Relaxed structures: Co(0001) on SnO2(110) (rutile structure)

The metal film is strained to fit the substrate, and the learned potential PET-MAD placed it. DFT then relaxed the substrate's upper half and the film's two nearest planes, with the rest of the film rigid.

The substrate's slab alone (48 O and 24 Sn atoms), relaxed in r2SCAN+rVV10:
72
Lattice="0 6.3949 0 -13.4236 0 0 0 0 27.7016" pbc="T T F"
O -10.069 0 5.5
O -3.357 0 5.5
O -10.069 3.197 5.5
O -3.357 3.197 5.5
O -12.18 1.599 6.657
Sn -10.068 1.599 6.673
O -7.956 1.599 6.657
O -5.468 1.599 6.657
Sn -3.356 1.599 6.673
O -1.244 1.599 6.657
O -12.18 4.796 6.657
Sn -10.068 4.796 6.673
O -7.956 4.796 6.657
O -5.468 4.796 6.657
Sn -3.356 4.796 6.673
O -1.244 4.796 6.657
Sn -6.712 0 6.886
Sn 0 0 6.886
Sn -6.712 3.197 6.886
Sn 0 3.197 6.886
O -10.067 0 8.12
O -3.355 0 8.12
O -10.067 3.197 8.12
O -3.355 3.197 8.12
O -6.712 0 8.879
O 0 0 8.879
O -6.712 3.197 8.879
O 0 3.197 8.879
Sn -10.068 0 10.178
Sn -3.356 0 10.178
O -11.371 1.599 10.178
O -8.764 1.599 10.178
Sn -6.712 1.599 10.178
O -4.66 1.599 10.178
O -2.052 1.599 10.178
Sn 0 1.599 10.178
Sn -10.068 3.197 10.178
Sn -3.356 3.197 10.178
O -11.371 4.796 10.178
O -8.764 4.796 10.178
Sn -6.712 4.796 10.178
O -4.66 4.796 10.178
O -2.052 4.796 10.178
Sn 0 4.796 10.178
O -6.712 0 11.476
O 0 0 11.476
O -6.712 3.197 11.476
O 0 3.197 11.476
O -10.069 0 12.235
O -3.357 0 12.235
O -10.069 3.197 12.235
O -3.357 3.197 12.235
Sn -6.713 0 13.468
Sn -0.001 0 13.468
Sn -6.713 3.197 13.468
Sn -0.001 3.197 13.468
O -12.181 1.599 13.698
Sn -10.069 1.599 13.682
O -7.957 1.599 13.697
O -5.469 1.599 13.698
Sn -3.357 1.599 13.682
O -1.246 1.599 13.697
O -12.181 4.796 13.698
Sn -10.069 4.796 13.682
O -7.957 4.796 13.697
O -5.469 4.796 13.698
Sn -3.357 4.796 13.682
O -1.246 4.796 13.697
O -10.068 0 14.854
O -3.357 0 14.854
O -10.068 3.197 14.854
O -3.357 3.197 14.854

The strained film alone (68 Co atoms), relaxed in r2SCAN+rVV10:
68
Lattice="0 6.3949 0 -13.4236 0 0 0 0 27.7016" pbc="T T F"
Co -13.374 0.017 17.063
Co -2.32 0.393 17.063
Co -4.688 0.769 17.063
Co -7.057 1.145 17.063
Co -9.426 1.522 17.063
Co -11.795 1.898 17.063
Co -0.74 2.274 17.063
Co -3.109 2.65 17.063
Co -5.478 3.026 17.063
Co -7.847 3.402 17.063
Co -10.216 3.779 17.063
Co -12.585 4.155 17.063
Co -1.53 4.531 17.063
Co -3.899 4.907 17.063
Co -6.268 5.283 17.063
Co -8.636 5.659 17.063
Co -11.005 6.036 17.063
Co -9.714 0.159 19.013
Co -12.082 0.535 19.013
Co -1.028 0.911 19.013
Co -3.397 1.287 19.013
Co -5.766 1.664 19.013
Co -8.134 2.04 19.013
Co -10.503 2.416 19.013
Co -12.872 2.792 19.013
Co -1.817 3.168 19.013
Co -4.186 3.544 19.013
Co -6.555 3.921 19.013
Co -8.924 4.297 19.013
Co -11.293 4.673 19.013
Co -0.238 5.049 19.013
Co -2.607 5.425 19.013
Co -4.976 5.801 19.013
Co -7.345 6.178 19.013
Co -13.38 0.014 21.082
Co -2.325 0.39 21.082
Co -4.694 0.766 21.082
Co -7.063 1.142 21.082
Co -9.432 1.519 21.082
Co -11.801 1.895 21.082
Co -0.746 2.271 21.082
Co -3.115 2.647 21.082
Co -5.484 3.023 21.082
Co -7.853 3.399 21.082
Co -10.222 3.776 21.082
Co -12.591 4.152 21.082
Co -1.536 4.528 21.082
Co -3.905 4.904 21.082
Co -6.274 5.28 21.082
Co -8.642 5.656 21.082
Co -11.011 6.032 21.082
Co -9.695 0.139 23.086
Co -12.064 0.515 23.086
Co -1.009 0.892 23.086
Co -3.378 1.268 23.086
Co -5.747 1.644 23.086
Co -8.116 2.02 23.086
Co -10.485 2.396 23.086
Co -12.854 2.772 23.086
Co -1.799 3.149 23.086
Co -4.168 3.525 23.086
Co -6.537 3.901 23.086
Co -8.906 4.277 23.086
Co -11.274 4.653 23.086
Co -0.22 5.029 23.086
Co -2.589 5.406 23.086
Co -4.958 5.782 23.086
Co -7.326 6.158 23.086
